Relaxed point defects in Ca4Ni3C3N2 (C2/m)

Each is one defect in a periodic cell, named by the atoms that it adds and removes. Nearby atoms may have rearranged, and its site needn't be the most stable one. Unless it was free, the lattice is the bulk crystal's, which may come from another functional.

One interstitial He atom (C15Ca20HeN10Ni15), relaxed in r2SCAN with the lattice free:
61
Lattice="-3.3315 0.0001 8.3984 -5.7281 -9.2512 -0.05 5.7284 -9.2514 0.0499" pbc="T T T"
C -0.033 -16.646 0.018
C -0.01 -12.942 0.029
Ni -0.22 -11.096 0.029
C -0.01 -9.25 0.028
C -0.033 -5.546 0.019
C -0.013 -1.844 0.03
Ni 5.69 -9.243 0.108
Ni -0.04 -3.697 0.059
He 2.221 -11.096 0.404
Ca 2.156 -13.037 1.447
Ca -3.559 -11.096 1.352
Ca 2.156 -9.155 1.447
Ca -3.609 -7.398 1.368
Ca 2.12 -5.542 1.418
Ni -1.147 -16.613 1.458
Ni -1.142 -12.978 1.452
Ni -1.142 -9.213 1.452
Ni -1.147 -5.579 1.458
Ni -1.047 -1.844 1.514
C -2.381 -12.969 2.681
C 3.385 -11.096 2.728
C -2.381 -9.223 2.681
C -2.377 -5.585 2.711
C 3.351 -7.355 2.76
N -3.541 -12.954 3.225
N 2.188 -11.096 3.183
N -3.541 -9.238 3.225
N -3.558 -5.554 3.229
N 2.171 -7.386 3.279
Ca -0.155 -11.096 3.415
Ca -5.889 -9.229 3.427
Ca -0.178 -14.789 3.495
Ca -0.178 -7.403 3.495
Ca -0.161 -3.711 3.477
Ca -3.206 -14.813 4.98
Ca -3.205 -11.096 4.975
Ca 2.524 -9.247 5.015
Ca -3.206 -7.379 4.98
Ca -3.204 -3.693 4.965
N 0.173 -12.914 5.212
N -5.562 -11.095 5.163
N 0.173 -9.277 5.212
N -5.552 -7.39 5.185
N 0.176 -5.55 5.235
C -6.725 -11.096 5.701
C -6.723 -7.414 5.712
C -0.991 -12.933 5.759
C -0.991 -9.259 5.759
C -0.995 -5.525 5.762
Ni -2.241 -16.674 6.989
Ni -2.249 -12.954 6.974
Ca -5.507 -12.936 7.028
Ca 0.265 -11.096 7.034
Ca -5.507 -9.255 7.028
Ni -2.249 -9.238 6.973
Ca -5.528 -5.551 7.028
Ni -2.241 -5.517 6.99
Ni -2.247 -1.845 6.976
Ca 0.2 -7.389 7.078
Ni -3.33 -14.798 8.379
Ni -3.33 -7.393 8.378

One interstitial O atom (C18Ca24N12Ni18O), relaxed in r2SCAN with the lattice free:
73
Lattice="-2.2355 5.5899 -8.7041 2.2354 5.5896 8.7043 6.7521 0.0003 -17.4572" pbc="T T T"
Ca 4.395 5.594 -22.602
N 4.633 3.724 -20.784
N 4.633 7.464 -20.784
Ca 4.651 5.594 -18.918
C 6.689 1.86 -17.337
C 6.689 9.328 -17.337
Ni 6.64 0.004 -17.163
Ca 3.31 3.725 -16.103
Ca 3.31 7.464 -16.103
Ni 5.803 5.594 -16.035
Ni 5.685 1.946 -15.851
Ni 5.685 9.243 -15.85
C 4.543 5.594 -14.864
C 4.453 1.927 -14.632
C 4.452 9.261 -14.632
N 3.398 5.594 -14.353
Ca 1.037 5.594 -13.867
Ca 6.615 3.774 -13.84
Ca 6.615 7.414 -13.84
Ca 3.423 3.871 -12.198
Ca 3.423 7.317 -12.198
N 6.891 5.594 -12.072
O 2.136 5.594 -11.958
C 5.691 5.594 -11.558
C 5.725 1.892 -11.504
C 5.725 9.296 -11.504
Ni 4.48 1.897 -10.271
Ni 4.48 9.291 -10.271
Ca 6.888 3.771 -10.184
Ca 6.888 7.417 -10.184
Ni 4.615 5.594 -10.127
Ca 1.196 5.594 -10.047
C 3.401 1.865 -8.796
Ni 3.387 3.73 -8.751
Ni 3.387 7.458 -8.751
C 3.401 9.323 -8.796
C 3.447 5.594 -8.711
Ni 2.324 1.845 -7.323
Ca -0.105 3.711 -7.282
Ni 2.32 5.594 -7.298
Ca 5.636 5.594 -7.348
Ca -0.105 7.477 -7.282
Ni 2.324 9.342 -7.323
C 1.138 1.846 -6.036
C 1.115 5.594 -6.036
C 1.138 9.342 -6.036
Ca 3.215 3.797 -5.375
N 0.029 5.594 -5.366
Ca 3.215 7.39 -5.375
N 5.561 3.702 -5.348
N 5.561 7.486 -5.348
N 2.808 2.439 -3.549
Ca 0.279 3.706 -3.535
N 3.383 5.594 -3.451
Ca 5.776 5.594 -3.545
Ca 0.279 7.482 -3.535
N 2.808 8.749 -3.549
C 2.303 5.594 -2.793
C 2.056 1.971 -2.678
C 2.056 9.217 -2.678
Ni 1.109 5.594 -1.527
Ca 3.432 3.753 -1.432
Ca 3.432 7.434 -1.432
Ni 0.993 1.729 -1.332
Ni 0.993 9.459 -1.332
Ni 5.634 5.594 -0.183
C 0.031 5.594 -0.088
Ni 0.082 3.722 0.001
Ni 0.082 7.466 0.001
Ca 2.141 5.594 1.382
N 2.297 3.763 3.349
N 2.297 7.425 3.35
Ca 2.443 5.594 5.185

One interstitial P atom (C18Ca24N12Ni18P), relaxed in r2SCAN with the lattice free:
73
Lattice="-2.414 5.5622 -8.4346 2.414 5.5622 8.4346 6.7019 0 -16.7666" pbc="T T T"
Ca 4.088 5.549 -21.737
N 4.498 3.7 -20.048
N 4.487 7.413 -20.008
Ca 4.536 5.604 -18.176
C 6.597 1.851 -16.854
Ni 6.64 3.707 -16.802
C 6.687 5.558 -16.78
C 6.687 9.269 -16.78
Ni 5.528 1.851 -15.365
Ca 3.154 3.718 -15.441
Ni 5.554 5.575 -15.354
Ca 3.065 7.413 -15.436
Ni 5.554 9.251 -15.354
C 4.293 1.851 -14.118
C 4.31 5.581 -14.118
C 4.31 9.245 -14.118
N 3.144 5.579 -13.579
Ca 0.78 5.575 -13.372
Ca 6.534 7.413 -13.373
Ca 6.502 3.715 -13.302
Ca 3.461 3.673 -11.862
Ca 3.469 7.413 -11.806
N 1.112 3.685 -11.644
N 6.912 5.565 -11.613
N 1.092 7.413 -11.633
C 5.712 1.851 -11.07
C 5.742 5.46 -11.114
C 5.742 9.366 -11.114
Ni 4.513 5.404 -9.885
Ni 4.513 9.423 -9.885
Ni 4.468 1.851 -9.816
Ca 1.135 5.566 -9.796
Ca 6.877 7.413 -9.804
Ca 6.951 3.66 -9.741
Ni 3.72 7.413 -8.731
C 3.307 1.851 -8.402
Ni 3.285 3.7 -8.357
C 3.457 5.539 -8.407
Ni 9.054 5.558 -8.368
C 3.457 9.287 -8.407
P 1.82 7.413 -7.873
Ca -0.272 3.689 -7.066
Ni 2.179 1.851 -6.971
Ca 5.568 5.546 -7.006
Ni 2.198 5.489 -6.941
Ca -0.568 7.413 -6.929
Ni 2.198 9.338 -6.941
C 0.936 1.851 -5.744
C 0.971 5.438 -5.638
C 0.971 9.389 -5.638
N -0.233 5.552 -5.214
N 5.523 7.413 -5.174
N 5.558 3.686 -5.144
Ca 3.179 7.413 -4.965
Ca 3.194 3.689 -4.938
Ca 0.143 3.703 -3.476
Ca 5.875 5.591 -3.427
Ca 0.127 7.413 -3.44
N 3.526 5.579 -3.209
C 2.319 1.851 -2.708
C 2.356 5.56 -2.681
C 2.356 9.267 -2.681
Ni 1.029 1.851 -1.514
Ca 3.549 3.698 -1.361
Ni 1.112 5.547 -1.444
Ca 3.564 7.413 -1.355
Ni 1.112 9.28 -1.444
Ni 0.002 7.413 -0.015
Ni 5.7 5.564 0.078
Ca 2.142 5.575 1.369
N 2.181 3.712 3.22
N 2.177 7.413 3.208
Ca 2.557 5.561 4.958

One interstitial Cl atom (C18Ca24ClN12Ni18, net moment 1.1 μB), relaxed in r2SCAN with the lattice free:
73
Lattice="2.1486 5.6812 9.2064 4.2545 -0.172 18.5347 6.1796 0.2096 -18.5313" pbc="T T T"
Ca 5.864 0.2 -14.662
N 6.2 2.02 -12.887
C 8.256 3.896 -9.276
Ni 8.307 5.826 -9.315
Ni 8.277 1.97 -9.219
Ca 5.397 2.14 -8.142
Ni 7.373 3.917 -7.723
Ca 3.406 0.239 -6.434
C 6.224 0.424 -6.434
C 6.277 4.227 -6.408
N 5.61 1.146 -5.601
Ca 7.987 2.025 -5.43
N 8.332 3.85 -3.655
Ca 5.05 1.838 -3.416
C 7.286 3.752 -2.94
Ca 8.478 1.827 -1.69
Ca 8.461 5.668 -1.661
Ni 6.161 3.714 -1.6
Ni 5.249 5.718 -0.151
Ni 5.21 1.866 -0.027
C 10.412 1.88 -0.004
C 5.238 3.79 -0.047
Ni 10.424 3.804 0.002
C 10.439 5.724 -0.04
Ca 7.495 3.767 1.123
Ni 4.289 0.011 1.548
Ni 9.492 1.856 1.546
Ni 4.305 3.796 1.51
Ni 9.473 5.687 1.479
Ca 1.97 1.912 1.605
C 3.181 3.81 2.848
C 3.159 -0.012 2.888
C 8.414 2.137 2.893
Ca 5.349 1.907 3.453
N 7.73 2.652 3.813
Ca 10.113 3.881 3.834
Cl 5.451 5.522 5.314
Ca 2.43 1.736 5.362
N 4.784 2.695 5.587
N 10.485 5.69 5.583
Ca 7.187 3.55 5.934
C 9.413 5.616 6.273
C 9.416 1.765 6.373
C 4.111 3.295 6.442
Ca 10.61 3.711 7.551
Ni 8.3 1.733 7.724
Ni 8.324 5.596 7.65
Ni 3.049 3.7 7.756
Ca 5.077 5.619 8.037
Ca 5.111 1.71 8.103
Ni 7.366 3.73 9.192
C 7.345 5.635 9.179
C 7.367 1.794 9.281
Ca 9.571 5.695 10.397
Ni 6.373 2.002 10.789
Ca 4.086 3.799 10.838
Ca 4.065 -0.094 10.948
C 5.271 1.878 12.142
Ca 7.462 3.859 12.78
N 4.25 5.594 12.804
N 4.268 1.682 12.888
N 9.84 4.609 13.016
Ca 4.559 3.666 14.585
N 7.051 5.471 14.616
N 6.933 2.593 14.774
Ca 9.435 5.48 15.171
C 6.281 5.518 15.583
C 6.242 2.05 15.652
Ni 5.192 1.685 17.003
Ni 5.193 5.536 16.954
Ca 7.253 3.659 17.307
N 6.404 3.627 22.118
Ca 6.753 5.454 23.92

One interstitial F atom (C18Ca24FN12Ni18, net moment 1 μB), relaxed in r2SCAN with the lattice free:
73
Lattice="-2.2486 5.5974 -8.6382 2.2486 5.5971 8.6384 6.7425 0.0003 -17.3128" pbc="T T T"
Ni 4.443 5.613 -25.754
Ca 4.354 5.613 -22.399
N 4.621 3.745 -20.606
N 4.621 7.482 -20.605
Ca 4.623 5.613 -18.747
C 6.694 1.878 -17.233
C 6.694 9.348 -17.233
Ca 3.294 3.735 -15.942
Ni 5.748 5.613 -15.871
Ca 3.294 7.492 -15.942
Ni 5.666 1.924 -15.755
Ni 5.666 9.302 -15.755
C 4.502 5.613 -14.682
C 4.441 1.914 -14.521
C 4.441 9.312 -14.52
N 3.376 5.613 -14.112
Ca 0.975 5.613 -13.866
Ca 6.59 3.771 -13.725
Ca 6.59 7.455 -13.724
Ca 3.409 3.789 -12.095
Ca 3.409 7.438 -12.095
N 6.864 5.613 -11.977
F 2.089 5.613 -11.837
C 5.712 1.898 -11.413
C 5.685 5.613 -11.434
C 5.712 9.328 -11.413
Ni 4.469 1.902 -10.178
Ni 4.469 9.324 -10.177
Ca 6.867 3.771 -10.09
Ni 4.562 5.613 -10.073
Ca 6.867 7.456 -10.09
Ca 1.124 5.613 -9.865
Ni 3.39 0.016 -8.733
C 3.395 1.881 -8.702
Ni 3.379 3.747 -8.705
C 3.401 5.613 -8.661
Ni 3.379 7.48 -8.705
C 3.395 9.345 -8.701
Ca 5.592 5.613 -7.277
Ni 2.313 1.869 -7.232
Ca -0.138 3.726 -7.188
Ni 2.299 5.613 -7.217
Ca -0.138 7.5 -7.188
Ni 2.313 9.357 -7.232
C 1.121 1.869 -5.956
C 1.09 5.613 -5.954
C 1.121 9.357 -5.956
N 5.552 3.708 -5.306
Ca 3.204 3.816 -5.301
N -0.019 5.613 -5.315
Ca 3.204 7.41 -5.301
N 5.552 7.518 -5.306
N 3.049 2.34 -3.469
Ca 0.244 3.734 -3.482
Ca 5.784 5.613 -3.523
Ca 0.244 7.492 -3.482
N 3.049 8.886 -3.468
N 3.402 5.613 -3.385
C 2.3 5.613 -2.756
C 2.164 1.979 -2.664
C 2.164 9.247 -2.663
Ni 1.105 5.613 -1.487
Ni 1.036 1.797 -1.36
Ca 3.454 3.792 -1.391
Ca 3.454 7.434 -1.391
Ni 1.036 9.429 -1.36
C 0.015 5.613 -0.052
Ni 0.054 3.743 0.021
Ni 0.054 7.483 0.021
Ca 2.132 5.613 1.405
N 2.287 3.761 3.359
N 2.287 7.465 3.359
Ca 2.437 5.613 5.172
